Relaxed structures: P-3m1 Co2AlSi2(0001) on Fm-3m CaO(100)

7 cells of Co2AlSi2(0001) on 8 of CaO(100), with [10-10] along [011]; the film is strained by +0.8% and −0.3% in the plane and +0.1% along its normal. The learned potential PET-MAD placed the film on the substrate, for up to three pairs of terminations. DFT then relaxed up to 6 Å on each side of the interface, with the rest of the substrate held and the rest of the film rigid, and the same atoms of each slab alone.

The interface (21 Al, 64 Ca, 42 Co, 64 O and 42 Si atoms), relaxed in r2SCAN+rVV10:
233
Lattice="-6.7783 0 0 -3.3892 -13.5567 0 0 0 44.8" pbc="T T F"
Ca -8.472 -11.865 6.776
Ca -5.083 -11.865 6.776
O -6.779 -10.171 6.807
O -3.39 -10.171 6.807
Ca -8.472 -8.476 6.776
Ca -5.083 -8.476 6.776
O -6.779 -6.781 6.807
O -3.39 -6.781 6.807
Ca -5.083 -5.087 6.776
Ca -1.694 -5.087 6.776
O -6.779 -3.392 6.807
O -3.39 -3.392 6.807
Ca -5.083 -1.698 6.776
Ca -1.694 -1.698 6.776
O -3.39 -0.003 6.807
O -0.001 -0.003 6.807
Ca -6.778 -10.169 9.142
Ca -3.389 -10.169 9.142
Ca -6.778 -6.779 9.142
Ca -3.389 -6.779 9.142
Ca -6.778 -3.39 9.142
Ca -3.389 -3.39 9.142
Ca -6.778 -0.001 9.142
Ca -3.389 -0.001 9.142
O -8.474 -11.862 9.152
O -5.085 -11.862 9.152
O -8.474 -8.473 9.152
O -5.085 -8.473 9.152
O -5.085 -5.084 9.152
O -1.695 -5.084 9.152
O -5.085 -1.695 9.152
O -1.695 -1.695 9.152
Ca -8.473 -11.862 11.534
Ca -5.084 -11.862 11.534
O -6.778 -10.167 11.534
O -3.389 -10.167 11.534
Ca -8.473 -8.473 11.534
Ca -5.084 -8.473 11.534
O -6.778 -6.778 11.534
O -3.389 -6.778 11.534
Ca -5.084 -5.084 11.534
Ca -1.695 -5.084 11.534
O -6.778 -3.389 11.534
O -3.389 -3.389 11.534
Ca -5.084 -1.695 11.534
Ca -1.695 -1.695 11.534
O -3.389 0 11.534
O 0 0 11.534
O -8.473 -11.862 13.931
O -5.084 -11.862 13.931
Ca -6.778 -10.167 13.931
Ca -3.389 -10.167 13.931
O -8.473 -8.473 13.931
O -5.084 -8.473 13.931
Ca -6.778 -6.778 13.931
Ca -3.389 -6.778 13.931
O -5.084 -5.084 13.931
O -1.695 -5.084 13.931
Ca -6.778 -3.389 13.931
Ca -3.389 -3.389 13.931
O -5.084 -1.695 13.931
O -1.695 -1.695 13.931
Ca -3.389 0 13.931
Ca 0 0 13.931
Ca -8.473 -11.862 16.327
Ca -5.084 -11.862 16.327
O -6.778 -10.167 16.327
O -3.389 -10.167 16.327
Ca -8.473 -8.473 16.327
Ca -5.084 -8.473 16.327
O -6.778 -6.778 16.327
O -3.389 -6.778 16.327
Ca -5.084 -5.084 16.327
Ca -1.695 -5.084 16.327
O -6.778 -3.389 16.327
O -3.389 -3.389 16.327
Ca -5.084 -1.695 16.327
Ca -1.695 -1.695 16.327
O -3.389 0 16.327
O 0 0 16.327
O -8.473 -11.862 18.724
O -5.084 -11.862 18.724
Ca -6.778 -10.167 18.724
Ca -3.389 -10.167 18.724
O -8.473 -8.473 18.724
O -5.084 -8.473 18.724
Ca -6.778 -6.778 18.724
Ca -3.389 -6.778 18.724
O -5.084 -5.084 18.724
O -1.695 -5.084 18.724
Ca -6.778 -3.389 18.724
Ca -3.389 -3.389 18.724
O -5.084 -1.695 18.724
O -1.695 -1.695 18.724
Ca -3.389 0 18.724
Ca 0 0 18.724
O -3.39 -13.55 21.106
Ca -8.471 -11.874 21.094
Ca -5.085 -11.855 21.086
O -6.843 -10.174 21.122
O -3.325 -10.17 21.142
Ca -8.471 -8.478 21.109
Ca -5.081 -8.472 21.096
O -6.836 -6.778 21.128
Ca -5.081 -5.084 21.096
Ca -1.692 -5.077 21.109
O -6.843 -3.381 21.122
O -3.325 -3.385 21.142
Ca -5.085 -1.701 21.086
Ca -1.692 -1.682 21.095
O -3.391 -0.006 21.106
O -3.33 -6.778 21.151
O -5.099 -11.848 23.268
O -5.102 -8.467 23.272
O -5.101 -5.087 23.272
O -5.098 -1.707 23.269
Ca -3.396 -13.521 23.549
Ca -3.396 -0.033 23.549
Ca -6.687 -10.201 23.581
Ca -3.487 -10.164 23.607
Ca -6.693 -6.777 23.58
Ca -3.481 -6.777 23.626
Ca -6.687 -3.353 23.582
Ca -3.487 -3.39 23.607
O -8.451 -11.998 23.857
O -8.457 -8.543 23.893
O -1.679 -5.009 23.894
O -1.672 -1.554 23.858
Si -8.435 -12.342 25.693
Si -8.394 -8.641 25.714
Si -1.615 -4.907 25.714
Si -1.656 -1.205 25.694
Si -5.01 -10.666 26.002
Si -5.021 -6.772 26.037
Si -5.01 -2.88 26.002
Co -3.856 -12.598 26.585
Co -7.254 -10.591 26.63
Co -3.852 -8.711 26.648
Co -7.25 -6.776 26.632
Co -3.852 -4.838 26.648
Co -7.253 -2.96 26.63
Co -3.857 -0.952 26.587
Al -6.131 -12.594 27.231
Al -6.131 -0.956 27.234
Al -2.733 -10.646 27.343
Al -2.721 -6.774 27.331
Al -2.733 -2.903 27.342
Al -6.119 -8.704 27.395
Al -6.119 -4.846 27.397
Co -8.374 -12.588 28.123
Co -8.384 -8.706 28.147
Co -1.605 -4.843 28.147
Co -1.595 -0.961 28.123
Co -4.989 -10.663 28.206
Co -4.978 -6.775 28.225
Co -4.989 -2.888 28.206
Si -3.848 -12.608 28.949
Si -3.848 -0.943 28.949
Si -7.253 -10.664 28.97
Si -3.838 -8.719 28.991
Si -7.263 -6.775 28.983
Si -3.838 -4.832 28.991
Si -7.254 -2.887 28.97
Si -8.385 -12.585 30.369
Si -4.991 -10.651 30.409
Si -8.376 -8.712 30.382
Si -4.992 -6.772 30.42
Si -1.598 -4.833 30.382
Si -4.991 -2.893 30.409
Si -1.606 -0.96 30.369
Co -3.859 -12.583 31.244
Co -7.248 -10.646 31.244
Co -3.859 -8.71 31.244
Co -7.248 -6.773 31.244
Co -3.859 -4.836 31.244
Co -7.248 -2.9 31.244
Co -3.859 -0.963 31.244
Al -6.117 -12.583 31.983
Al -2.728 -10.646 31.983
Al -6.117 -8.71 31.983
Al -2.728 -6.773 31.983
Al -6.117 -4.836 31.983
Al -2.728 -2.9 31.983
Al -6.117 -0.963 31.983
Co -8.375 -12.582 32.725
Co -4.986 -10.646 32.725
Co -8.375 -8.709 32.725
Co -4.986 -6.772 32.725
Co -1.597 -4.836 32.725
Co -4.986 -2.899 32.725
Co -1.597 -0.962 32.725
Si -3.854 -12.58 33.559
Si -7.243 -10.643 33.559
Si -3.854 -8.706 33.559
Si -7.243 -6.77 33.559
Si -3.854 -4.833 33.559
Si -7.243 -2.896 33.559
Si -3.854 -0.96 33.559
Si -8.377 -12.583 34.995
Si -4.988 -10.646 34.995
Si -8.377 -8.71 34.995
Si -4.988 -6.773 34.995
Si -1.599 -4.837 34.995
Si -4.988 -2.9 34.995
Si -1.599 -0.963 34.995
Co -3.852 -12.584 35.785
Co -7.241 -10.648 35.785
Co -3.852 -8.711 35.785
Co -7.241 -6.774 35.785
Co -3.852 -4.838 35.785
Co -7.241 -2.901 35.785
Co -3.852 -0.964 35.785
Al -6.112 -12.583 36.659
Al -2.723 -10.646 36.659
Al -6.112 -8.71 36.659
Al -2.723 -6.773 36.659
Al -6.112 -4.837 36.659
Al -2.723 -2.9 36.659
Al -6.112 -0.963 36.659
Co -8.369 -12.584 37.325
Co -4.98 -10.647 37.325
Co -8.369 -8.71 37.325
Co -4.98 -6.774 37.325
Co -1.591 -4.837 37.325
Co -4.98 -2.9 37.325
Co -1.591 -0.964 37.325
Si -3.852 -12.583 38.068
Si -7.241 -10.647 38.068
Si -3.852 -8.71 38.068
Si -7.241 -6.773 38.068
Si -3.852 -4.837 38.068
Si -7.241 -2.9 38.068
Si -3.852 -0.963 38.068

The strained slab of P-3m1 Co2AlSi2(0001) alone (21 Al, 42 Co and 42 Si atoms), relaxed in r2SCAN+rVV10:
105
Lattice="-6.7783 0 0 -3.3892 -13.5567 0 0 0 25.6" pbc="T T F"
Si -8.382 -12.582 6.69
Si -4.993 -10.645 6.69
Si -8.382 -8.708 6.69
Si -4.993 -6.772 6.69
Si -1.604 -4.835 6.69
Si -4.993 -2.898 6.69
Si -1.604 -0.962 6.69
Co -3.861 -12.584 7.441
Co -7.25 -10.648 7.441
Co -3.861 -8.711 7.441
Co -7.25 -6.774 7.441
Co -3.861 -4.838 7.441
Co -7.25 -2.901 7.441
Co -3.861 -0.964 7.441
Al -6.119 -12.584 8.13
Al -2.73 -10.647 8.13
Al -6.119 -8.71 8.13
Al -2.73 -6.774 8.13
Al -6.119 -4.837 8.13
Al -2.73 -2.9 8.13
Al -6.119 -0.964 8.13
Co -8.379 -12.584 8.98
Co -4.989 -10.648 8.98
Co -8.379 -8.711 8.98
Co -4.989 -6.774 8.98
Co -1.6 -4.838 8.98
Co -4.989 -2.901 8.98
Co -1.6 -0.964 8.98
Si -3.856 -12.585 9.789
Si -7.245 -10.649 9.789
Si -3.856 -8.712 9.789
Si -7.245 -6.775 9.789
Si -3.856 -4.839 9.789
Si -7.245 -2.902 9.789
Si -3.856 -0.965 9.789
Si -8.381 -12.584 11.207
Si -4.992 -10.648 11.207
Si -8.381 -8.711 11.207
Si -4.992 -6.774 11.207
Si -1.603 -4.837 11.207
Si -4.992 -2.901 11.207
Si -1.603 -0.964 11.207
Co -3.859 -12.586 12.06
Co -7.248 -10.649 12.06
Co -3.859 -8.713 12.06
Co -7.248 -6.776 12.06
Co -3.859 -4.839 12.06
Co -7.248 -2.903 12.06
Co -3.859 -0.966 12.06
Al -6.117 -12.586 12.799
Al -2.728 -10.649 12.799
Al -6.117 -8.713 12.799
Al -2.728 -6.776 12.799
Al -6.117 -4.839 12.799
Al -2.728 -2.903 12.799
Al -6.117 -0.966 12.799
Co -8.376 -12.585 13.541
Co -4.987 -10.649 13.541
Co -8.376 -8.712 13.541
Co -4.987 -6.775 13.541
Co -1.598 -4.839 13.541
Co -4.987 -2.902 13.541
Co -1.598 -0.965 13.541
Si -3.855 -12.583 14.374
Si -7.244 -10.646 14.374
Si -3.855 -8.709 14.374
Si -7.244 -6.773 14.374
Si -3.855 -4.836 14.374
Si -7.244 -2.899 14.374
Si -3.855 -0.963 14.374
Si -8.378 -12.586 15.811
Si -4.989 -10.649 15.811
Si -8.378 -8.713 15.811
Si -4.989 -6.776 15.811
Si -1.599 -4.84 15.811
Si -4.988 -2.903 15.811
Si -1.599 -0.966 15.811
Co -3.853 -12.587 16.601
Co -7.242 -10.65 16.601
Co -3.853 -8.714 16.601
Co -7.242 -6.777 16.601
Co -3.853 -4.84 16.601
Co -7.242 -2.904 16.601
Co -3.853 -0.967 16.601
Al -6.113 -12.586 17.475
Al -2.724 -10.649 17.475
Al -6.113 -8.713 17.475
Al -2.724 -6.776 17.475
Al -6.113 -4.84 17.475
Al -2.724 -2.903 17.475
Al -6.113 -0.966 17.475
Co -8.37 -12.587 18.141
Co -4.98 -10.65 18.141
Co -8.37 -8.713 18.141
Co -4.98 -6.777 18.141
Co -1.591 -4.84 18.141
Co -4.98 -2.903 18.141
Co -1.591 -0.967 18.141
Si -3.853 -12.586 18.884
Si -7.242 -10.65 18.884
Si -3.853 -8.713 18.884
Si -7.242 -6.776 18.884
Si -3.853 -4.84 18.884
Si -7.242 -2.903 18.884
Si -3.853 -0.966 18.884
